Relaxed structures from a DFT study of B on Si's site at the Si core of the basal 90° Shockley partial in SiC (P63mc)

They can include metastable forms and reference structures, such as a clean host or a free molecule. Learned potentials proposed many of the starting structures, and made any amorphous part.

The defect in the dipole's cell (BC448Si447, charge +1), relaxed in r2SCAN:
896
Lattice="19.5527 -20.1928 -1.5565 17.7566 20.1928 1.5522 0 0 12.3107" pbc="T T T"
Si 8.974 -2.387 -0.185
C 8.889 -5.505 -0.063
C 17.578 -17.965 -0.006
Si 19.371 -17.341 -0.003
C 19.453 -15.448 -0.007
Si 15.94 -14.794 -0.005
Si 21.243 -14.823 -0.009
C 15.969 -12.906 -0.008
C 21.282 -12.921 -0.012
Si 14.206 -12.277 -0.009
Si 19.512 -12.288 -0.01
Si 24.853 -12.31 -0.019
C 14.204 -10.405 -0.012
C 19.52 -10.396 -0.011
C 24.865 -10.397 -0.014
Si 12.429 -9.792 -0.014
Si 17.742 -9.767 -0.011
Si 23.084 -9.756 -0.012
Si 28.433 -9.762 -0.016
C 12.411 -7.919 -0.019
C 17.721 -7.874 -0.011
C 23.077 -7.843 -0.011
C 28.442 -7.83 -0.01
Si 8.883 -7.353 -0.035
Si 14.171 -7.284 -0.012
Si 19.49 -7.242 -0.011
Si 24.859 -7.198 -0.01
Si 30.236 -7.208 -0.014
C 14.13 -5.407 -0.01
C 19.438 -5.351 -0.01
C 24.833 -5.281 -0.008
C 30.263 -5.291 -0.016
Si 10.644 -4.888 -0.019
Si 5.408 -4.812 -0.02
Si 15.874 -4.749 -0.008
Si 21.202 -4.708 -0.013
Si 32.08 -4.686 -0.006
Si 26.623 -4.615 0.024
C 10.653 -3.057 -0.009
C 5.489 -2.926 -0.017
C 15.775 -2.858 -0.002
C 21.09 -2.811 -0.018
C 32.162 -2.776 -0.009
Si 13.989 -2.255 0.002
Si 3.788 -2.238 0.013
Si 19.267 -2.199 -0.01
Si 24.656 -2.124 0
Si 30.384 -2.082 -0.041
C 13.786 -0.367 0.026
C 19.063 -0.313 -0.009
C 36.006 -0.302 0.002
C 26.579 -2.665 0.071
C 4.052 -0.345 0.075
Si 5.931 0.243 0.125
Si 11.991 0.228 0.07
Si 27.21 0.561 0.36
Si 9.405 0.204 1.202
C 8.071 -3.028 1.363
Si 25.104 0.535 1.391
C 8.967 2.095 1.414
C 20.229 -17.979 1.539
C 22.118 -15.465 1.532
C 16.806 -15.432 1.532
Si 23.919 -14.851 1.523
Si 18.585 -14.807 1.531
C 13.326 -12.884 1.531
C 18.622 -12.912 1.529
C 23.953 -12.938 1.522
Si 16.857 -12.281 1.529
Si 22.178 -12.295 1.527
C 11.548 -10.414 1.526
C 16.859 -10.399 1.528
C 22.191 -10.394 1.527
C 27.54 -10.407 1.523
Si 9.773 -9.807 1.523
Si 15.084 -9.777 1.527
Si 20.408 -9.762 1.528
Si 25.761 -9.754 1.524
C 9.765 -7.944 1.511
C 15.063 -7.895 1.525
C 20.392 -7.861 1.528
C 25.763 -7.829 1.528
Si 11.529 -7.326 1.526
Si 16.824 -7.257 1.528
Si 22.168 -7.226 1.528
Si 27.55 -7.186 1.532
C 6.256 -5.456 1.517
C 11.509 -5.465 1.529
C 16.773 -5.372 1.53
C 22.122 -5.329 1.527
C 27.56 -5.259 1.541
Si 8.029 -4.877 1.457
Si 13.242 -4.788 1.529
Si 18.527 -4.727 1.529
Si 23.894 -4.677 1.528
Si 29.39 -4.649 1.531
C 2.886 -2.87 1.544
C 13.168 -2.897 1.54
C 18.415 -2.833 1.53
C 23.785 -2.779 1.524
C 29.464 -2.743 1.53
Si 6.371 -2.358 1.528
Si 11.396 -2.312 1.526
Si 16.611 -2.217 1.538
Si 21.944 -2.177 1.524
Si 33.118 -2.175 1.536
C 21.713 -0.293 1.514
C 33.361 -0.282 1.518
Si 19.902 0.329 1.53
Si 35.164 0.338 1.535
Si 29.952 0.406 1.507
C 14.384 2.178 1.548
C 19.73 2.22 1.535
C 24.919 2.383 1.543
Si 5.181 2.797 1.547
Si 10.753 2.757 1.515
Si 16.155 2.822 1.543
Si 21.471 2.866 1.533
C 5.247 4.698 1.537
C 10.688 4.66 1.531
C 16.069 4.713 1.54
C 21.398 4.749 1.54
C 31.922 4.779 1.55
Si 7.056 5.308 1.509
Si 12.469 5.316 1.538
Si 17.837 5.356 1.54
Si 23.146 5.407 1.547
Si 28.431 5.448 1.545
C 7.077 7.231 1.527
C 12.444 7.227 1.54
C 17.798 7.251 1.541
C 23.119 7.283 1.544
C 28.428 7.312 1.54
Si 10.654 7.854 1.538
Si 16.012 7.871 1.542
Si 21.341 7.889 1.542
Si 26.653 7.914 1.546
C 10.658 9.774 1.542
C 16.006 9.767 1.544
C 21.329 9.766 1.542
C 26.645 9.773 1.537
Si 14.229 10.404 1.544
Si 19.557 10.398 1.543
Si 24.868 10.384 1.539
C 24.866 12.25 1.535
C 14.25 12.313 1.548
C 19.571 12.288 1.546
Si 16.04 12.931 1.548
Si 21.347 12.9 1.543
C 21.388 14.781 1.545
Si 27.671 -2.087 1.597
C 11.156 -0.422 1.592
C 1.34 -0.316 1.558
C 16.396 -0.332 1.555
Si 3.15 0.303 1.572
Si 14.572 0.284 1.581
C 3.351 2.195 1.555
C 30.091 2.289 1.569
Si 31.863 2.897 1.556
Si 26.664 3.001 1.599
C 26.666 4.849 1.57
C 16.094 14.826 1.552
Si 17.891 15.451 1.552
C 18.002 17.347 1.559
Si 16.255 17.995 1.559
C 28.179 -0.231 1.717
C 6.743 -0.522 1.761
C 8.276 -0.527 2.472
Si 8.807 -2.358 2.906
Si 8.883 -7.34 3.045
C 8.878 -5.481 3.02
Si 10.618 -4.832 3.049
Si 24.688 -2.121 3.034
C 24.42 -0.237 2.982
C 30.822 -0.247 3.019
Si 22.56 0.362 3.037
Si 7.941 2.719 2.973
C 7.953 4.642 3.027
C 17.572 -17.964 3.074
Si 19.365 -17.34 3.076
C 19.45 -15.448 3.071
Si 15.951 -14.781 3.071
Si 21.24 -14.822 3.069
C 15.976 -12.898 3.07
C 21.281 -12.92 3.066
Si 14.209 -12.277 3.07
Si 19.511 -12.287 3.068
Si 24.854 -12.312 3.059
C 14.206 -10.406 3.068
C 19.52 -10.396 3.068
C 24.867 -10.398 3.063
Si 12.431 -9.797 3.065
Si 17.741 -9.767 3.068
Si 23.084 -9.757 3.066
Si 28.433 -9.76 3.064
C 12.418 -7.93 3.06
C 17.72 -7.875 3.067
C 23.077 -7.844 3.066
C 28.442 -7.827 3.072
Si 14.173 -7.285 3.063
Si 19.489 -7.242 3.067
Si 24.859 -7.2 3.066
Si 30.234 -7.204 3.076
C 14.134 -5.408 3.064
C 19.437 -5.352 3.068
C 24.834 -5.286 3.065
C 30.262 -5.283 3.086
Si 5.408 -4.817 3.066
Si 15.874 -4.747 3.069
Si 21.201 -4.709 3.066
Si 32.088 -4.696 3.079
Si 26.624 -4.62 3.069
C 5.494 -2.94 3.075
C 10.575 -2.938 3.056
C 15.772 -2.854 3.075
C 21.086 -2.815 3.063
C 32.182 -2.801 3.086
C 26.578 -2.684 3.066
Si 3.782 -2.247 3.084
Si 13.98 -2.248 3.084
Si 19.266 -2.2 3.068
Si 30.417 -2.11 3.073
C 13.702 -0.366 3.138
C 3.968 -0.349 3.115
C 19.056 -0.315 3.065
C 35.995 -0.301 3.088
Si 5.763 0.24 3.15
Si 0.501 0.322 3.101
Si 17.251 0.311 3.081
Si 32.565 0.362 3.068
C 6.066 2.131 3.07
C 11.663 2.12 3.086
C 17.073 2.204 3.078
C 22.358 2.247 3.073
C 32.712 2.255 3.086
C 27.53 2.378 3.14
Si 2.486 2.831 3.097
Si 13.454 2.782 3.088
Si 18.826 2.844 3.074
Si 24.07 2.931 3.091
Si 34.488 2.872 3.084
Si 29.282 3 3.096
C 13.378 4.681 3.079
C 18.742 4.73 3.077
C 24.032 4.801 3.094
C 29.302 4.849 3.085
Si 9.758 5.279 3.065
Si 15.157 5.336 3.08
Si 20.5 5.375 3.078
Si 31.072 5.437 3.086
Si 25.782 5.45 3.102
C 9.758 7.209 3.075
C 15.122 7.24 3.081
C 20.463 7.263 3.08
C 25.77 7.312 3.089
Si 7.978 7.863 3.07
Si 13.333 7.861 3.081
Si 18.682 7.88 3.08
Si 23.993 7.907 3.083
Si 29.311 7.917 3.082
C 13.332 9.769 3.083
C 18.672 9.766 3.082
C 23.983 9.771 3.079
Si 11.553 10.419 3.082
Si 16.898 10.4 3.083
Si 22.21 10.392 3.08
C 11.568 12.344 3.087
C 16.917 12.299 3.086
C 22.216 12.271 3.081
Si 18.699 12.919 3.086
Si 23.99 12.869 3.074
Si 13.366 12.952 3.086
C 18.752 14.809 3.089
C 13.41 14.855 3.089
Si 20.538 15.428 3.087
Si 15.222 15.467 3.091
C 15.326 17.367 3.095
Si 18.909 17.98 3.1
Si 11.821 0.219 3.187
Si 27.885 0.568 3.428
Si 8.339 0.213 4.294
C 8.057 -3.007 4.496
Si 29.969 0.539 4.484
C 8.795 2.081 4.504
C 20.223 -17.978 4.615
Si 22.034 -17.359 4.616
C 22.116 -15.464 4.607
C 16.802 -15.435 4.611
Si 18.583 -14.809 4.611
Si 23.918 -14.849 4.599
C 13.322 -12.892 4.609
C 18.621 -12.913 4.608
C 23.952 -12.938 4.598
Si 16.856 -12.281 4.609
Si 22.177 -12.295 4.604
C 11.549 -10.415 4.605
C 16.859 -10.399 4.608
C 22.19 -10.394 4.605
C 27.539 -10.408 4.599
Si 9.773 -9.809 4.598
Si 15.084 -9.776 4.607
Si 20.409 -9.761 4.606
Si 25.76 -9.754 4.602
C 9.766 -7.947 4.584
C 15.062 -7.893 4.605
C 20.393 -7.86 4.606
C 25.761 -7.828 4.606
Si 11.528 -7.324 4.59
Si 16.824 -7.257 4.606
Si 22.17 -7.223 4.605
Si 27.544 -7.18 4.611
C 6.257 -5.462 4.598
C 11.508 -5.46 4.582
C 16.773 -5.372 4.608
C 22.127 -5.324 4.605
C 27.535 -5.241 4.621
Si 8.02 -4.868 4.556
Si 13.248 -4.799 4.603
Si 18.527 -4.727 4.607
Si 23.904 -4.67 4.601
Si 29.339 -4.604 4.611
C 2.886 -2.864 4.625
C 13.183 -2.919 4.612
C 18.415 -2.833 4.608
C 23.814 -2.764 4.59
C 29.337 -2.624 4.611
Si 11.415 -2.365 4.626
Si 6.375 -2.299 4.611
Si 16.613 -2.218 4.614
Si 21.952 -2.173 4.595
Si 33.125 -2.175 4.619
C 16.411 -0.331 4.62
C 21.703 -0.292 4.57
C 33.352 -0.282 4.627
Si 14.598 0.287 4.638
Si 19.896 0.329 4.595
Si 35.153 0.339 4.63
Si 25.116 0.39 4.58
C 3.364 2.189 4.639
C 14.4 2.18 4.621
C 19.723 2.22 4.611
C 24.959 2.286 4.623
C 30.143 2.387 4.624
Si 10.683 2.684 4.599
Si 5.2 2.782 4.631
Si 16.163 2.825 4.618
Si 21.461 2.867 4.609
Si 31.895 2.938 4.623
C 10.655 4.62 4.61
C 5.254 4.688 4.617
C 16.073 4.714 4.618
C 21.394 4.751 4.616
C 26.663 4.836 4.644
C 31.941 4.807 4.623
Si 7.063 5.294 4.589
Si 12.452 5.296 4.615
Si 17.84 5.357 4.617
Si 23.139 5.42 4.62
Si 28.426 5.45 4.631
C 7.079 7.223 4.605
C 12.436 7.217 4.618
C 17.8 7.252 4.619
C 23.115 7.292 4.621
C 28.426 7.314 4.624
Si 10.652 7.855 4.615
Si 16.013 7.871 4.619
Si 21.338 7.893 4.619
Si 26.652 7.917 4.624
C 10.657 9.775 4.619
C 16.007 9.767 4.621
C 21.327 9.768 4.619
C 26.643 9.774 4.615
Si 14.229 10.406 4.622
Si 19.556 10.398 4.621
Si 24.868 10.386 4.616
C 14.25 12.314 4.625
C 19.57 12.288 4.624
C 24.867 12.255 4.612
Si 16.04 12.931 4.626
Si 21.345 12.899 4.621
C 16.093 14.827 4.63
C 21.387 14.78 4.624
Si 17.89 15.452 4.63
C 18 17.35 4.637
Si 16.251 17.995 4.637
Si 27.386 -2.069 4.662
C 6.593 -0.403 4.69
C 1.349 -0.316 4.652
Si 3.175 0.298 4.673
Si 26.666 2.981 4.658
C 11.026 -0.535 4.836
C 26.888 -0.235 4.773
C 9.483 -0.555 5.513
Si 8.974 -2.387 5.971
Si 15.938 -14.795 6.149
Si 21.241 -14.824 6.148
C 15.968 -12.907 6.147
C 21.282 -12.921 6.144
Si 14.204 -12.28 6.147
Si 19.511 -12.288 6.146
Si 24.852 -12.31 6.136
C 14.203 -10.407 6.145
C 19.52 -10.396 6.145
C 24.865 -10.397 6.141
Si 12.429 -9.793 6.143
Si 17.742 -9.767 6.146
Si 23.084 -9.756 6.143
Si 28.433 -9.761 6.139
C 12.412 -7.92 6.137
C 17.721 -7.874 6.145
C 23.076 -7.844 6.144
C 28.441 -7.829 6.145
Si 8.883 -7.353 6.12
Si 14.171 -7.284 6.144
Si 19.49 -7.242 6.145
Si 24.858 -7.2 6.145
Si 30.233 -7.204 6.141
C 8.89 -5.505 6.093
C 14.131 -5.407 6.146
C 19.438 -5.351 6.145
C 24.83 -5.285 6.148
C 30.258 -5.282 6.14
Si 10.644 -4.888 6.136
Si 5.408 -4.812 6.136
Si 15.875 -4.749 6.147
Si 21.202 -4.707 6.143
Si 32.079 -4.688 6.148
C 10.653 -3.057 6.146
C 5.488 -2.926 6.138
C 21.091 -2.81 6.139
C 32.157 -2.782 6.147
Si 19.268 -2.198 6.145
Si 30.374 -2.108 6.14
C 19.063 -0.312 6.148
C 24.241 -0.26 6.091
C 30.634 -0.215 6.121
Si 22.491 0.353 6.121
Si 32.485 0.374 6.14
C 11.69 2.121 6.141
C 22.347 2.247 6.145
Si 7.952 2.723 6.091
Si 24.06 2.941 6.14
C 7.957 4.645 6.126
Si 9.759 5.283 6.144
Si 7.978 7.863 6.147
C 17.567 -17.965 6.153
Si 19.365 -17.342 6.154
C 19.45 -15.45 6.15
Si 26.618 -4.624 6.18
C 15.776 -2.858 6.153
C 26.564 -2.685 6.234
Si 13.989 -2.255 6.157
Si 3.788 -2.238 6.169
Si 24.643 -2.119 6.158
C 13.787 -0.367 6.181
C 4.051 -0.345 6.231
C 35.986 -0.301 6.171
Si 11.992 0.228 6.226
Si 0.487 0.324 6.18
Si 17.244 0.311 6.162
C 6.097 2.14 6.186
C 17.071 2.204 6.16
C 32.696 2.256 6.163
C 27.516 2.36 6.21
Si 13.466 2.794 6.152
Si 18.825 2.842 6.154
Si 34.481 2.869 6.165
Si 29.273 2.951 6.169
C 13.383 4.688 6.154
C 18.742 4.729 6.156
C 24.028 4.806 6.153
C 29.294 4.817 6.17
Si 15.16 5.339 6.155
Si 20.5 5.375 6.156
Si 31.065 5.426 6.162
Si 25.78 5.45 6.172
C 9.759 7.211 6.152
C 15.124 7.241 6.157
C 20.464 7.263 6.158
C 25.77 7.312 6.165
Si 13.334 7.86 6.156
Si 18.682 7.88 6.159
Si 23.993 7.906 6.16
Si 29.311 7.916 6.163
C 13.333 9.768 6.159
C 18.671 9.766 6.16
C 23.983 9.771 6.156
Si 11.555 10.416 6.159
Si 16.897 10.401 6.161
Si 22.21 10.392 6.158
C 11.573 12.336 6.165
C 16.917 12.3 6.165
C 22.216 12.27 6.159
Si 13.368 12.949 6.167
Si 18.698 12.92 6.164
Si 23.991 12.866 6.153
C 13.415 14.85 6.172
C 18.751 14.811 6.168
Si 20.537 15.431 6.166
Si 15.223 15.467 6.171
C 15.33 17.366 6.176
Si 18.908 17.981 6.181
Si 5.931 0.243 6.28
Si 27.169 0.549 6.469
Si 9.406 0.204 7.357
C 8.071 -3.028 7.518
Si 25.072 0.548 7.542
Si 8.029 -4.877 7.613
C 8.968 2.095 7.569
C 20.227 -17.98 7.694
Si 22.038 -17.362 7.695
C 22.117 -15.466 7.687
C 16.799 -15.435 7.689
Si 23.919 -14.851 7.679
Si 18.582 -14.808 7.688
C 13.321 -12.898 7.687
C 18.62 -12.914 7.685
C 23.952 -12.939 7.677
Si 16.853 -12.285 7.686
Si 22.178 -12.296 7.682
C 11.549 -10.416 7.683
C 16.858 -10.402 7.684
C 22.191 -10.394 7.682
C 27.54 -10.408 7.678
Si 9.773 -9.809 7.679
Si 15.083 -9.779 7.684
Si 20.408 -9.762 7.684
Si 25.76 -9.755 7.68
C 9.765 -7.945 7.667
C 15.063 -7.896 7.681
C 20.392 -7.862 7.684
C 25.763 -7.83 7.683
Si 11.529 -7.326 7.681
Si 16.824 -7.258 7.684
Si 22.167 -7.226 7.683
Si 27.55 -7.189 7.689
C 6.256 -5.457 7.672
C 11.509 -5.466 7.684
C 16.773 -5.372 7.685
C 22.121 -5.329 7.683
C 27.558 -5.263 7.699
Si 13.242 -4.788 7.684
Si 18.527 -4.727 7.684
Si 23.893 -4.678 7.685
Si 29.386 -4.652 7.696
C 2.885 -2.87 7.7
C 13.168 -2.897 7.695
C 18.415 -2.833 7.685
C 23.782 -2.779 7.686
C 29.454 -2.742 7.708
Si 6.372 -2.358 7.683
Si 11.396 -2.312 7.681
Si 16.611 -2.217 7.694
Si 21.94 -2.176 7.683
Si 33.097 -2.173 7.698
Si 27.654 -2.119 7.743
C 11.156 -0.422 7.747
C 1.339 -0.316 7.713
C 16.396 -0.331 7.71
C 21.704 -0.292 7.68
C 33.295 -0.276 7.701
Si 3.149 0.303 7.727
Si 14.572 0.285 7.736
Si 19.897 0.329 7.691
Si 35.134 0.34 7.705
Si 29.926 0.418 7.729
C 3.35 2.194 7.71
C 14.384 2.178 7.704
C 19.728 2.221 7.693
C 30.084 2.288 7.707
C 24.91 2.394 7.694
Si 5.181 2.797 7.702
Si 10.753 2.757 7.67
Si 16.154 2.822 7.698
Si 21.468 2.868 7.688
Si 31.861 2.898 7.701
Si 26.652 3.015 7.718
C 5.247 4.698 7.692
C 10.688 4.66 7.686
C 16.069 4.713 7.696
C 21.397 4.75 7.696
C 31.918 4.777 7.702
C 26.664 4.852 7.723
Si 7.056 5.308 7.665
Si 12.469 5.316 7.694
Si 17.837 5.356 7.695
Si 23.144 5.409 7.701
Si 28.432 5.443 7.711
C 7.077 7.23 7.682
C 12.444 7.228 7.696
C 17.798 7.251 7.697
C 23.119 7.284 7.7
C 28.429 7.308 7.704
Si 10.654 7.854 7.693
Si 16.012 7.871 7.697
Si 21.34 7.89 7.697
Si 26.653 7.913 7.703
C 10.658 9.774 7.697
C 16.006 9.767 7.7
C 21.328 9.766 7.697
C 26.645 9.772 7.693
Si 14.228 10.404 7.701
Si 19.557 10.398 7.699
Si 24.868 10.383 7.695
C 24.866 12.249 7.69
C 14.249 12.313 7.705
C 19.571 12.288 7.701
Si 16.039 12.932 7.705
Si 21.347 12.9 7.698
C 16.092 14.828 7.71
C 21.388 14.781 7.7
Si 17.889 15.452 7.709
C 17.996 17.349 7.717
Si 16.247 17.995 7.717
C 28.152 -0.247 7.831
C 6.744 -0.523 7.916
C 8.277 -0.527 8.628
Si 8.808 -2.358 9.061
Si 7.941 2.719 9.128
C 17.569 -17.964 9.229
Si 19.365 -17.34 9.23
C 19.449 -15.448 9.226
Si 15.94 -14.795 9.228
Si 21.24 -14.822 9.224
C 15.969 -12.909 9.225
C 21.28 -12.92 9.221
Si 14.205 -12.283 9.226
Si 19.51 -12.288 9.223
Si 24.855 -12.312 9.214
C 14.205 -10.411 9.222
C 19.52 -10.396 9.223
C 24.867 -10.399 9.219
Si 12.432 -9.797 9.22
Si 17.741 -9.768 9.223
Si 23.084 -9.757 9.221
Si 28.433 -9.761 9.219
C 12.418 -7.93 9.215
C 17.72 -7.876 9.223
C 23.077 -7.844 9.222
C 28.442 -7.83 9.228
Si 8.883 -7.34 9.201
Si 14.173 -7.285 9.218
Si 19.489 -7.243 9.223
Si 24.859 -7.202 9.222
Si 30.235 -7.208 9.232
C 8.878 -5.481 9.175
C 14.133 -5.408 9.219
C 19.436 -5.352 9.224
C 24.834 -5.287 9.221
C 30.26 -5.289 9.244
Si 5.409 -4.818 9.221
Si 10.618 -4.832 9.204
Si 15.874 -4.747 9.224
Si 21.2 -4.71 9.222
Si 32.078 -4.686 9.236
Si 26.624 -4.627 9.229
C 5.494 -2.94 9.23
C 10.575 -2.938 9.211
C 15.772 -2.854 9.23
C 21.083 -2.816 9.22
C 32.156 -2.775 9.248
C 26.582 -2.683 9.23
Si 3.783 -2.248 9.239
Si 13.98 -2.248 9.239
Si 19.264 -2.2 9.225
Si 24.69 -2.127 9.194
C 19.053 -0.315 9.224
C 35.992 -0.301 9.24
C 24.438 -0.234 9.153
Si 17.249 0.311 9.238
Si 22.557 0.365 9.199
C 6.067 2.131 9.225
C 11.663 2.12 9.241
C 17.073 2.204 9.235
C 22.36 2.249 9.23
C 32.695 2.261 9.245
Si 13.454 2.782 9.244
Si 18.826 2.845 9.23
Si 24.069 2.94 9.245
Si 34.48 2.873 9.243
C 7.954 4.642 9.182
C 13.377 4.681 9.235
C 18.742 4.731 9.233
Si 9.759 5.279 9.22
Si 15.157 5.336 9.236
Si 20.499 5.376 9.234
Si 31.064 5.42 9.243
C 9.758 7.209 9.23
C 15.122 7.24 9.236
C 20.463 7.263 9.236
C 25.77 7.31 9.245
Si 7.978 7.863 9.225
Si 13.333 7.861 9.237
Si 18.682 7.88 9.236
Si 23.993 7.906 9.239
Si 29.311 7.915 9.241
C 13.331 9.769 9.239
C 18.672 9.766 9.237
C 23.984 9.77 9.234
Si 11.553 10.419 9.237
Si 16.898 10.401 9.239
Si 22.211 10.392 9.236
C 11.567 12.346 9.241
C 16.917 12.3 9.242
C 22.217 12.271 9.236
Si 18.699 12.92 9.241
Si 23.99 12.868 9.229
Si 13.364 12.955 9.243
C 18.751 14.81 9.245
C 13.405 14.86 9.248
Si 20.538 15.428 9.242
Si 15.217 15.471 9.248
Si 30.379 -2.087 9.284
C 13.702 -0.366 9.293
C 3.97 -0.35 9.269
Si 5.765 0.24 9.304
Si 11.821 0.219 9.342
Si 0.5 0.322 9.254
Si 32.508 0.385 9.262
C 27.512 2.368 9.279
Si 29.305 2.934 9.26
C 24.031 4.804 9.251
C 29.298 4.798 9.254
Si 25.78 5.449 9.259
C 15.312 17.374 9.254
Si 18.908 17.98 9.255
C 30.633 -0.165 9.378
Si 27.614 0.578 9.367
Si 8.339 0.213 10.45
C 9.766 -7.947 10.739
Si 11.528 -7.324 10.745
C 11.508 -5.46 10.737
Si 8.02 -4.868 10.712
C 8.057 -3.007 10.652
C 23.815 -2.766 10.746
C 21.707 -0.294 10.728
Si 25.142 0.413 10.741
C 8.795 2.082 10.659
Si 7.063 5.294 10.744
C 20.227 -17.978 10.767
Si 22.036 -17.359 10.77
C 22.117 -15.464 10.761
C 16.801 -15.435 10.767
Si 18.583 -14.808 10.766
Si 23.919 -14.849 10.754
C 13.321 -12.898 10.765
C 18.621 -12.913 10.763
C 23.952 -12.938 10.753
Si 16.854 -12.285 10.764
Si 22.178 -12.295 10.759
C 11.549 -10.415 10.758
C 16.858 -10.401 10.762
C 22.191 -10.394 10.76
C 27.539 -10.409 10.755
Si 9.774 -9.809 10.753
Si 15.083 -9.777 10.76
Si 20.409 -9.761 10.761
Si 25.76 -9.755 10.758
C 15.062 -7.894 10.759
C 20.394 -7.86 10.761
C 25.761 -7.83 10.761
Si 16.823 -7.257 10.761
Si 22.17 -7.224 10.761
Si 27.544 -7.183 10.767
C 6.257 -5.463 10.753
C 16.772 -5.372 10.763
C 22.127 -5.325 10.76
C 27.535 -5.245 10.778
Si 13.248 -4.799 10.758
Si 18.526 -4.727 10.763
Si 23.904 -4.671 10.757
Si 29.342 -4.618 10.773
C 2.888 -2.864 10.779
C 13.182 -2.919 10.767
C 18.413 -2.834 10.764
C 29.334 -2.657 10.779
Si 11.415 -2.365 10.781
Si 6.376 -2.299 10.766
Si 16.612 -2.218 10.769
Si 21.952 -2.176 10.751
Si 33.126 -2.17 10.775
Si 27.432 -2.082 10.814
C 6.593 -0.403 10.845
C 1.355 -0.316 10.801
C 16.409 -0.332 10.776
C 33.355 -0.277 10.775
Si 3.178 0.298 10.826
Si 14.597 0.286 10.794
Si 19.897 0.329 10.752
Si 35.158 0.339 10.78
B 30.32 0.596 10.784
C 3.365 2.189 10.793
C 14.399 2.18 10.777
C 19.725 2.22 10.767
C 30.116 2.199 10.79
C 24.966 2.293 10.777
Si 10.683 2.684 10.754
Si 5.201 2.782 10.785
Si 16.162 2.825 10.774
Si 21.464 2.868 10.767
Si 31.872 2.907 10.788
Si 26.671 2.983 10.837
C 10.655 4.62 10.765
C 5.255 4.688 10.772
C 16.073 4.714 10.773
C 21.395 4.751 10.772
C 26.665 4.831 10.798
C 31.919 4.78 10.782
Si 12.452 5.296 10.771
Si 17.84 5.358 10.773
Si 23.139 5.42 10.779
Si 28.431 5.435 10.791
C 7.08 7.223 10.76
C 12.436 7.216 10.773
C 17.799 7.252 10.774
C 23.115 7.291 10.777
C 28.428 7.303 10.779
Si 10.652 7.854 10.77
Si 16.013 7.872 10.775
Si 21.338 7.893 10.775
Si 26.653 7.913 10.781
C 10.657 9.774 10.774
C 16.006 9.767 10.777
C 21.327 9.768 10.775
C 26.645 9.771 10.771
Si 14.229 10.406 10.777
Si 19.556 10.398 10.776
Si 24.869 10.385 10.772
C 14.249 12.315 10.78
C 19.57 12.288 10.779
C 24.868 12.254 10.767
Si 16.039 12.933 10.781
Si 21.346 12.899 10.776
C 16.092 14.829 10.784
C 21.387 14.779 10.779
Si 17.89 15.453 10.785
C 17.998 17.351 10.792
Si 16.248 17.996 10.792
C 27.064 -0.202 10.898
C 11.025 -0.535 10.991
C 9.483 -0.555 11.668
C 24.28 -0.262 12.236
C 30.639 -0.165 12.17
Si 7.952 2.723 12.247
Si 0.497 0.323 12.329
Si 17.244 0.311 12.318
Si 22.511 0.353 12.269
Si 32.516 0.378 12.3
C 6.098 2.14 12.341
C 11.69 2.121 12.297
C 17.071 2.203 12.315
C 22.355 2.245 12.299
C 32.699 2.258 12.322
Si 13.466 2.794 12.307
Si 18.826 2.842 12.31
Si 24.067 2.939 12.308
Si 29.282 2.908 12.331
Si 34.483 2.871 12.322
C 7.957 4.645 12.282
C 13.382 4.688 12.31
C 18.742 4.729 12.311
C 24.03 4.803 12.309
C 29.3 4.79 12.318
Si 9.759 5.282 12.3
Si 15.16 5.339 12.31
Si 20.5 5.375 12.312
Si 25.783 5.445 12.334
Si 31.061 5.418 12.323
C 9.759 7.211 12.307
C 15.124 7.241 12.312
C 20.463 7.262 12.314
C 25.77 7.308 12.32
Si 7.978 7.862 12.302
Si 13.334 7.86 12.311
Si 18.682 7.88 12.314
Si 23.993 7.905 12.316
Si 29.311 7.916 12.315
C 13.333 9.767 12.314
C 18.671 9.766 12.315
C 23.984 9.77 12.312
Si 11.555 10.414 12.315
Si 16.897 10.401 12.316
Si 22.211 10.391 12.313
C 11.574 12.334 12.319
C 16.917 12.3 12.319
C 22.217 12.27 12.314
Si 18.699 12.92 12.318
Si 23.991 12.866 12.308
Si 13.367 12.952 12.32
C 18.751 14.811 12.322
C 13.413 14.857 12.325
Si 20.538 15.431 12.32
Si 15.223 15.469 12.325
C 15.329 17.368 12.33
Si 18.911 17.981 12.334
C 27.517 2.367 12.38
